Relaxed structures: amorphous Sb36Ge19Te28S17

A learned potential made each cell by melting and quenching, and DFT then relaxed it at 0 K.

A cell of the glass, with its volume free (19 Ge, 17 S, 36 Sb and 28 Te atoms), relaxed in r2SCAN+rVV10:
100
Lattice="14.6519 0 0 0 14.6519 0 0 0 14.6519" pbc="T T T"
Sb 14.008 8.312 0.248
S 6.065 12.054 0.185
Ge 4.424 13.569 0.183
S 11.981 14.106 0.243
Sb 1.024 5.058 0.607
Sb 0.457 14.124 1.241
Te 6.517 8.7 1.467
Sb 10.044 10.561 1.537
S 9.008 0.14 1.575
Te 12.32 2.775 1.587
Sb 9.257 7.814 1.812
Sb 8.845 4.431 1.952
S 3.359 1.806 2.101
Sb 7.357 1.911 2.213
Ge 6.143 11.361 2.415
Te 12.336 6.371 2.625
Te 3.434 10.819 2.633
Sb 3.11 13.721 2.552
Sb 0.406 9.038 2.903
Te 14.013 11.646 2.937
Ge 13.993 1.295 3.024
Sb 5.171 6.904 3.243
Ge 4.437 3.44 3.349
Te 1.827 4.745 3.448
Ge 9.586 0.988 3.767
Sb 11.048 4.05 3.798
Sb 6.044 14.348 4.082
Sb 7.172 5.086 4.191
Sb 11.131 10.563 4.215
Sb 12.859 8.225 4.647
Te 12.377 14.534 4.583
Sb 1.012 2.443 4.881
Sb 8.48 9.619 5.222
Ge 0.101 13.112 5.265
Te 8.497 13.693 5.284
Te 4.743 1.75 5.54
Ge 8.481 6.967 5.569
Sb 5.324 8.517 5.65
Sb 2.489 11.156 5.653
S 14 3.844 6.084
Te 2.52 8.312 6.1
Te 5.241 12.142 6.056
Te 10.83 6.271 6.515
Te 9.327 2.46 6.765
Te 13.59 11.273 6.872
Ge 12.497 1.595 7.016
Te 3.178 4.696 7.093
Sb 6.549 6.565 7.451
Te 0.442 0.463 7.639
Ge 0.687 4.645 7.795
Ge 8.857 9.711 7.896
Sb 3.841 13.9 7.891
Te 14.307 6.941 8.424
Sb 9.636 4.643 8.513
Te 11.322 14.112 8.506
Sb 7.592 0.943 8.64
Sb 11.365 8.922 8.644
Te 2.432 11.594 8.678
Sb 4.965 9.9 8.85
S 6.111 2.925 8.856
Te 8.316 11.978 8.915
S 7.334 8.354 8.993
Sb 13.97 13.008 9.094
Sb 3.163 2.687 9.231
Te 12.172 3.735 9.384
S 0.778 3.444 9.658
S 10.583 7.113 10.097
Ge 11.203 1.475 10.215
Te 5.339 14.066 10.323
Sb 3.769 7.678 10.364
S 11.709 10.629 10.515
S 7.198 5.331 10.981
Sb 6.24 11.414 10.975
Sb 1.286 9.065 11.103
Sb 8.761 1.773 11.217
Ge 6.044 3.282 11.185
S 3.784 3.939 11.184
Sb 14.629 6.46 11.183
Te 1.68 0.186 11.705
Ge 12.116 7.214 11.761
S 12.628 1.118 11.892
S 3.639 11.235 11.882
Ge 11.383 9.467 12.422
Te 9.072 13.912 12.432
Sb 11.958 13.482 12.536
Te 5.213 8.331 12.721
S 9.142 9.216 12.655
Ge 2.797 12.863 13.069
Sb 6.754 6.007 13.25
Te 10.994 5.536 13.382
Te 5.671 0.998 13.777
S 0.199 3.288 13.76
Ge 9.072 7.295 13.829
Sb 1.863 9.48 13.891
S 0.945 11.801 13.874
Ge 1.413 1.392 14.02
Ge 10.416 1.166 14.581
Ge 3.604 2.395 14.564
Te 3.795 5.015 14.642
Sb 12.438 10.678 14.569

A cell of the glass, with its volume free (19 Ge, 17 S, 36 Sb and 28 Te atoms), relaxed in r2SCAN+rVV10:
100
Lattice="14.5901 0 0 0 14.5901 0 0 0 14.5901" pbc="T T T"
Sb 8.344 3.679 0.129
Sb 8.141 12.024 0.145
Te 11.87 3.222 0.399
Sb 11.049 10.345 0.415
S 6.955 1.623 0.762
Ge 9.227 8.416 0.926
Ge 13.126 8.704 0.906
Te 6.795 9.385 1.009
S 0.294 0.351 1.12
Ge 4.925 2.566 1.36
S 12.714 6.556 1.46
Sb 12.434 0.184 1.555
Sb 6.925 5.648 1.683
Ge 3.976 11.051 1.888
Te 1.564 3.31 2.336
S 4.253 0.421 2.358
Sb 1.566 7.576 2.443
S 1.956 12.136 2.411
S 14.558 9.459 2.454
Te 8.217 13.994 2.907
Te 12.302 12.243 2.986
S 3.651 8.808 3.064
Ge 9.523 7.38 3.161
Ge 2.385 1.132 3.537
Sb 9.916 4.795 3.503
Ge 13.719 3.753 3.631
S 5.199 11.633 3.787
Ge 5.732 13.824 3.79
Te 5.838 4.102 3.875
Ge 1.505 13.441 4.141
Te 12.514 1.381 4.151
Sb 11.448 8.87 4.539
Sb 8.936 11.858 4.686
Te 7.488 7.903 4.78
S 1.428 7.28 4.891
Ge 2.473 9.457 5.064
Sb 2.691 4.49 5.175
Ge 7.883 5.271 5.183
Sb 13.655 13.207 5.25
S 3.226 1.997 5.528
Te 12.337 6.363 5.489
Te 8.391 1.327 5.922
Ge 13.53 10.287 5.948
Te 0.068 3.883 6.244
Sb 5.734 0 6.358
Te 2.84 13.226 6.405
Sb 10.565 13.435 6.525
Ge 1.214 1.027 6.613
S 4.16 8.813 6.706
Sb 9.662 9.256 6.761
Sb 6.873 12.007 6.777
Sb 14.159 7.841 7.226
Te 3.972 4.996 7.732
Te 8.079 4.808 7.763
Te 11.777 11.057 7.83
Ge 4.323 10.906 7.894
Ge 2.584 7.817 8.325
Sb 11.106 2.595 8.431
Sb 10.737 6.955 8.363
Sb 7.225 7.434 8.627
Sb 8.431 1.412 8.756
Sb 8.741 13.107 8.791
Te 1.612 10.401 9.036
Sb 2.16 1.727 9.062
Sb 4.9 2.66 9.062
Te 12.91 0.638 9.259
S 12.722 8.121 9.263
S 5.643 9.852 9.646
Sb 14.5 3.4 9.754
S 9.118 7.843 10.097
Te 5.712 13.765 10.155
Ge 4.228 8.133 10.262
S 1.906 14.248 10.368
S 5.848 6.545 10.523
Te 11.137 4.191 10.843
Te 1.329 5.741 10.918
Sb 12.593 11.998 11.322
Ge 10.016 13.155 11.404
Sb 2.313 11.147 11.646
Sb 4.508 4.101 11.702
Sb 5.282 11.48 11.76
Te 7.345 3.593 11.952
Te 8.56 10.907 12.085
Sb 11.454 9.507 12.288
Sb 0.001 2.393 12.402
Ge 1.788 0.401 12.504
Sb 11.714 1.892 12.474
Sb 6.55 0.597 12.725
Te 3.323 8.695 12.705
Te 14.182 8.511 13.129
Ge 6.418 7.861 13.252
Sb 3.941 1.767 13.355
S 13.014 13.324 13.398
Sb 0.981 4.84 13.565
Te 9.011 6.631 13.637
Sb 12.793 5.73 13.69
Te 9.614 14.42 13.853
Sb 0.74 13.049 14.191
Te 5.44 13.02 14.351
Te 4.722 5.987 14.481

A cell of the glass, with its volume free (19 Ge, 17 S, 36 Sb and 28 Te atoms), relaxed in r2SCAN+rVV10:
100
Lattice="14.4692 0 0 0 14.4692 0 0 0 14.4692" pbc="T T T"
Sb 8.359 0.241 0.151
Ge 8.717 10.396 0.243
Ge 5.782 11.255 0.255
Ge 8.1 6.473 0.37
Te 10.775 2.229 0.882
Ge 8.823 4.057 1.021
S 2.396 9.092 1.041
Sb 3.959 2.763 1.205
Ge 0.908 10.795 1.244
Sb 0.896 5.919 1.38
Sb 12.981 9.593 1.575
Sb 14.2 3.312 1.76
Te 13.289 13.893 2.318
S 7.672 0.162 2.618
S 7.555 6.908 2.555
Te 4.585 11.988 2.711
Sb 1.727 12.877 2.771
Sb 3.31 5.868 3.05
Sb 5.385 0.903 3.16
Sb 9.63 8.112 3.203
Te 9.72 11.846 3.205
Te 11.404 5.842 3.258
Sb 1.778 2.179 3.441
Sb 13.779 7.439 3.379
Sb 10.009 1.464 3.644
Sb 8.613 4.039 3.745
Sb 5.447 9.534 3.761
Sb 12.369 11.246 3.899
Sb 2.729 8.595 4.027
Ge 14.058 0.814 4.422
Sb 5.934 3.387 4.466
Te 12.378 2.828 4.818
Sb 1.415 4.659 4.878
Sb 1.116 11.38 5.185
S 7.062 12.458 5.603
Te 11.895 8.86 5.664
Ge 9.04 11.311 5.718
Te 8.517 8.429 5.967
Te 3.407 0.325 6.07
Te 6.188 6.673 6.058
Sb 5.585 10.697 6.414
Ge 3.327 12.218 6.49
Sb 14.276 13.637 6.5
S 2.963 8.466 6.679
Te 9.12 1.103 6.826
Sb 11.529 12.768 6.772
Te 3.165 4.252 7.017
Sb 6.681 2.403 7.088
Te 9.94 5.391 7.067
Sb 0.597 7.863 7.375
Sb 11.42 3.032 7.72
S 13.586 4.795 7.694
Ge 0.77 1.149 8.141
Sb 7.411 5.012 8.154
Ge 4.259 6.943 8.237
S 0.167 10.145 8.227
Sb 12.138 10.336 8.234
S 5.508 13.385 8.731
Sb 4.344 1.094 8.839
Sb 0.975 4.108 9.027
S 13.132 1.131 9.118
Te 8.722 11.719 9.174
Sb 3.456 11.991 9.177
Sb 10.657 13.831 9.343
Ge 9.226 7.927 9.737
Te 5.794 8.892 9.682
Te 1.595 6.961 9.864
Te 1.986 14.217 10.167
Te 11.944 7.151 10.508
Te 12.855 12.347 10.489
Te 10.605 3.079 10.779
Ge 13.292 2.697 10.899
Te 4.881 4.756 11.01
Ge 9.362 10.045 11.107
Ge 7.424 2.239 11.249
S 8.29 6.409 11.301
S 5.293 1.147 11.402
Ge 6.149 7.043 11.459
Sb 6.393 13.302 11.629
S 8.504 0.131 11.678
Sb 1.142 9.9 11.652
Ge 11.489 10.827 12.127
S 1.511 3.792 12.549
Sb 10.824 5.404 12.537
S 7.735 10.485 12.597
Sb 13.123 8.738 12.674
Te 13.43 0.809 12.785
Ge 0.34 5.895 13.002
S 4.093 11.26 13.151
Ge 3.288 9.14 13.308
Te 0.524 12.017 13.442
Sb 3.542 5.04 13.513
S 12.897 4.755 13.674
Ge 0.759 2.15 14.048
Te 6.988 2.75 14.035
Te 5.64 7.529 14.016
S 6.035 13.582 14.163
Te 2.839 0.621 14.279
Te 10.851 12.102 14.283
Te 10.235 8.021 14.462

A cell of the glass, with its volume free (19 Ge, 17 S, 36 Sb and 28 Te atoms), relaxed in r2SCAN+rVV10:
100
Lattice="14.6048 0 0 0 14.6048 0 0 0 14.6048" pbc="T T T"
Sb 9.002 2.841 0.149
Ge 8.84 13.217 0.143
Ge 12.64 2.02 0.182
S 0.588 10.875 0.164
Sb 11.217 11.9 0.239
Te 3.686 5.294 0.625
Ge 7.542 10.057 0.668
S 0.092 14.361 0.693
Te 5.856 2.027 0.798
Ge 3.979 10.622 0.87
Ge 9.962 9.685 1.087
S 3.432 12.861 1.177
Ge 5.676 6.91 1.349
Ge 1.241 12.615 1.428
S 14.207 3.075 1.584
Te 10.733 1.563 2.122
S 8.233 13.77 2.252
Ge 13.528 6.476 2.493
S 13.28 8.733 2.527
Te 2.327 8.994 2.51
Te 7.606 5.535 2.567
Sb 5.853 14.534 2.644
Te 6.048 10.645 2.793
Sb 0.018 1.038 2.879
Te 2.808 1.592 3.016
S 11.542 5.599 2.958
Sb 5.449 3.783 3.186
Ge 11.222 9.449 3.238
Te 11.641 12.082 3.345
Sb 4.773 8.149 3.635
Ge 12.096 3.445 3.665
Te 1.003 5.819 3.989
Te 0.69 12.403 3.991
Sb 9.128 12.042 4.749
Te 6.528 1.716 4.907
Sb 3.297 12.788 4.997
Sb 0.2 3.424 5.313
Sb 9.563 0.344 5.408
Te 10.099 3.507 5.586
Sb 13.961 9.821 5.647
Sb 10.57 8.477 5.719
Sb 2.862 2.284 5.78
Te 4.384 5.43 5.811
S 12.023 14.596 5.88
Sb 3.615 10.215 6.341
S 12.804 7.726 6.394
S 1.488 8.766 6.372
Te 6.271 12.217 6.629
Te 6.616 8.237 6.741
Sb 8.4 6.003 6.879
Sb 1.886 14.362 7.012
Sb 10.426 11.012 7.136
Ge 7.858 10.376 7.637
Sb 6.148 4.313 7.683
Ge 12.259 1.033 7.823
Sb 14.364 4.804 7.764
Te 13.923 11.668 7.836
Sb 7.799 0.112 7.859
Sb 11.674 3.68 7.951
Sb 3.954 0.155 9.021
Te 3.235 2.927 9.116
Sb 0.692 9.36 9.104
Te 3.193 10.861 9.108
Te 2.413 6.676 9.207
Te 8.9 2.437 9.35
S 9.225 5.965 9.282
S 9.223 13.302 9.348
Sb 14.357 0.355 9.509
Ge 0.556 2.899 9.507
Ge 10.652 0.436 9.599
Sb 10.354 8.208 9.572
Sb 4.943 8.367 9.728
S 5.782 5.687 9.836
Te 7.169 10.536 10.177
Te 12.613 7.069 10.802
Ge 6.545 2.74 10.942
Ge 2.195 14.6 11.09
Ge 7.631 6.127 11.189
Sb 11.989 3.592 11.261
Sb 12.334 0.662 11.685
Ge 4.069 3.632 11.688
S 0.58 9.634 11.696
Sb 2.136 5.723 11.814
Ge 8.924 9.112 11.755
Te 10.979 10.936 11.939
Sb 0.194 3.56 12.039
S 2.566 12.568 12.058
Te 6.457 0.38 12.205
S 7.697 4.151 12.388
Sb 0.273 11.907 12.503
Te 4.514 9.068 12.568
Sb 9.144 0.569 12.948
Te 2.958 1.555 13.027
Sb 12.631 8.658 13.143
Sb 6.861 7.971 13.696
S 7.265 11.83 13.908
Sb 11.417 4.277 13.961
Sb 2.137 7.544 14.428
Te 10.305 7.457 14.374
Te 14.185 6.151 14.537

A cell of the glass, with its volume free (19 Ge, 17 S, 36 Sb and 28 Te atoms), relaxed in r2SCAN+rVV10:
100
Lattice="14.6234 0 0 0 14.6234 0 0 0 14.6234" pbc="T T T"
Te 4.717 14.048 0.019
Sb 1.297 8.528 0.147
S 2.039 2.777 0.408
Sb 7.459 7.906 0.631
Te 8.051 10.708 0.554
Te 12.17 10.74 0.837
Sb 2.478 12.515 1.029
Te 8.85 14.301 0.999
Te 5.88 4.166 1.276
Ge 0.766 4.241 1.489
Ge 4.313 6.249 1.688
Te 10.231 4.586 1.955
Sb 3.696 1.855 2.144
Ge 4.202 10.563 2.084
Sb 6.436 13.374 2.309
S 2.38 9.067 2.37
Sb 10.266 12.24 2.55
S 13.92 2.995 2.693
Te 5.824 7.997 2.94
Te 12.177 14.327 3.189
Sb 8.51 2.645 3.304
Ge 12.431 4.589 3.327
Sb 2.221 5.72 3.256
Te 13.416 7.036 3.483
S 0.316 11.449 3.467
Te 1.604 0.346 3.717
S 3.318 3.616 3.976
Te 5.918 0.831 4.126
Te 9.289 7.305 4.101
S 3.981 11.594 4.227
S 11.681 10.823 4.733
Ge 13.358 12.386 4.696
Ge 1.991 10.806 5.025
Sb 10.238 1.031 5.177
Ge 0.763 8.491 5.202
Te 8.483 13.365 5.211
Ge 1.444 2.618 5.315
Sb 8.279 4.455 5.624
Sb 7.763 9.277 5.582
Ge 3.515 14.26 5.588
Sb 11.601 7.125 5.698
Te 11.818 4.184 5.848
Te 5.583 5.397 5.762
Sb 10.647 12.091 6.638
Sb 13.684 1.101 6.828
Te 2.068 6.63 6.778
S 3.039 1.778 6.89
S 13.905 9.186 6.895
Te 7.806 2.045 7.16
Te 5.831 11.491 7.235
Te 1.895 12.463 7.206
Sb 4.096 9.026 7.302
Sb 13.695 12.898 7.321
Sb 6.505 7.43 7.447
Sb 9.651 9.65 7.729
Ge 1.382 1.112 8.422
Sb 14.544 7.48 8.523
Ge 7.776 11.171 8.906
Sb 11.809 1.581 9.028
Sb 6.479 3.708 9.037
Sb 12.676 4.457 9.15
Te 9.92 6.023 9.16
Te 8.854 13.544 9.346
Te 0.875 3.673 9.559
Te 3.952 5.966 10.024
Sb 3.986 8.814 10.195
Sb 6.006 1.116 10.258
Te 4.354 12.665 10.336
Sb 1.155 9.312 10.359
S 12.458 8.697 10.487
Ge 8.502 4.417 10.635
Te 0.417 13.386 10.563
Ge 10.113 8.563 10.723
S 3.666 1.778 10.775
S 7.154 10.086 10.759
Ge 13.297 0.744 11.109
S 12.324 5.197 11.617
Sb 9.609 2.222 11.696
S 0.799 7.464 11.946
S 10.363 11.312 11.892
Sb 0.577 2.366 12.047
Sb 2.832 14.415 12.001
Sb 8.851 13.296 12.172
Sb 6.214 11.77 12.333
Te 7.441 5.946 12.426
Ge 13.066 7.566 12.408
Sb 3.232 4.912 12.54
Sb 7.052 1.694 12.925
Sb 14.149 11.832 12.93
Ge 13.275 3.837 13.18
Ge 5.78 4.101 13.22
S 10.051 8.052 13.151
Sb 11.953 14.428 13.196
Sb 2.268 10.846 13.34
Te 5.327 8.754 13.519
Ge 10.235 10.162 13.813
Ge 3.476 7.06 14.146
Sb 11.169 2.41 14.157
S 14.146 5.394 14.619
Te 14.504 14.069 14.59

A cell of the glass, with its volume free (19 Ge, 17 S, 36 Sb and 28 Te atoms), relaxed in r2SCAN+rVV10:
100
Lattice="14.5918 0 0 0 14.5918 0 0 0 14.5918" pbc="T T T"
S 5.982 8.537 0.031
Sb 3.007 14.524 0.053
Te 4.625 2.209 0.238
Sb 8.544 2.979 0.246
Ge 7.611 10.13 0.207
S 2.741 10.56 0.182
Sb 7.309 5.648 0.727
Te 9.923 13.641 0.713
Sb 7.338 0.231 0.818
Sb 12.62 4.169 0.916
Sb 11.156 7.196 1.024
Te 14.12 1.783 1.19
Te 13.812 12.489 1.195
Te 3.311 6.597 1.536
Te 6.177 11.968 1.581
Sb 4.416 9.292 1.822
Te 9.718 9.516 1.832
Ge 1.316 10.996 1.853
S 0.461 8.946 2.189
Te 10.195 3.036 2.63
Sb 11.345 0.367 2.915
S 7.292 0.759 3.325
Te 14.041 5.147 3.301
Sb 8.543 6.478 3.254
Ge 12.647 12.07 3.631
Sb 13.156 9.253 3.722
Sb 4.459 13.638 3.828
Ge 2.218 12.08 3.944
Ge 9.047 14.024 3.933
Sb 0.061 2.312 3.997
Te 6.638 8.467 4.04
Sb 8.155 11.468 4.019
Ge 2.943 6.14 4.053
Te 3.187 3.556 4.176
Te 6.612 4.617 4.435
Te 0.118 13.326 4.865
S 12.46 1.879 5.037
Ge 5.1 6.668 5.124
Sb 11.83 4.639 5.296
Te 2.697 9.87 5.323
Ge 8.088 2.376 5.582
Sb 5.822 11.924 5.665
Ge 1.144 6.556 5.817
Ge 3.663 0.852 5.957
S 11.42 7.118 6.027
Te 10.043 10.799 6.117
Sb 0.13 9.066 6.165
S 9.192 14.59 6.194
Ge 14.065 4.908 6.765
Ge 2.888 3.432 6.905
Ge 7.222 13.75 6.971
S 0.584 2.982 7.081
Te 5.995 1.451 7.336
Sb 8.605 6.335 7.342
Te 9.706 3.698 7.421
Ge 4.633 7.102 7.518
S 2.612 5.914 7.576
Te 2.432 13.834 7.73
Sb 12.495 12.52 8.046
Sb 11.554 0.717 8.075
Sb 12.049 7.646 8.364
S 7.437 9.229 8.519
Ge 8.968 10.931 8.478
S 13.48 5.675 8.809
Sb 4.133 9.564 8.8
S 7.718 12.771 8.933
Te 6.263 5.629 8.956
S 9.914 6.824 9.383
Te 1.487 8.909 9.5
Sb 4.535 13.929 9.608
Sb 9.261 0.794 9.845
Sb 11.104 11.161 10.127
Sb 14.521 12.939 10.065
Te 13.035 2.032 10.169
Sb 3.733 1.995 10.45
Ge 1.32 4.227 10.848
Sb 7.234 8.285 10.828
Sb 10.341 3.266 10.892
S 4.873 8.944 11.045
S 3.171 12.574 11.187
Te 12.196 7.279 11.735
Sb 10.322 13.457 11.708
Ge -0.001 6.145 11.981
Sb 13.027 14.427 12.03
Sb 1.795 0.585 12.066
Te 7.385 3.842 12.071
Sb 1.756 8.222 12.236
Sb 0.216 11.087 12.246
Te 3.346 5.556 12.272
Te 8.28 10.624 12.33
Te 6.749 14.203 12.3
Ge 5.581 1.976 12.364
S 0.776 2.84 12.725
Sb 4.645 12.497 13.276
Te 10.982 2.326 13.491
Te 9.334 6.527 13.558
Sb 12.319 11.216 13.644
Sb 13.27 8.527 14.027
S 0.009 5.689 14.273
Ge 1.98 4.284 14.357
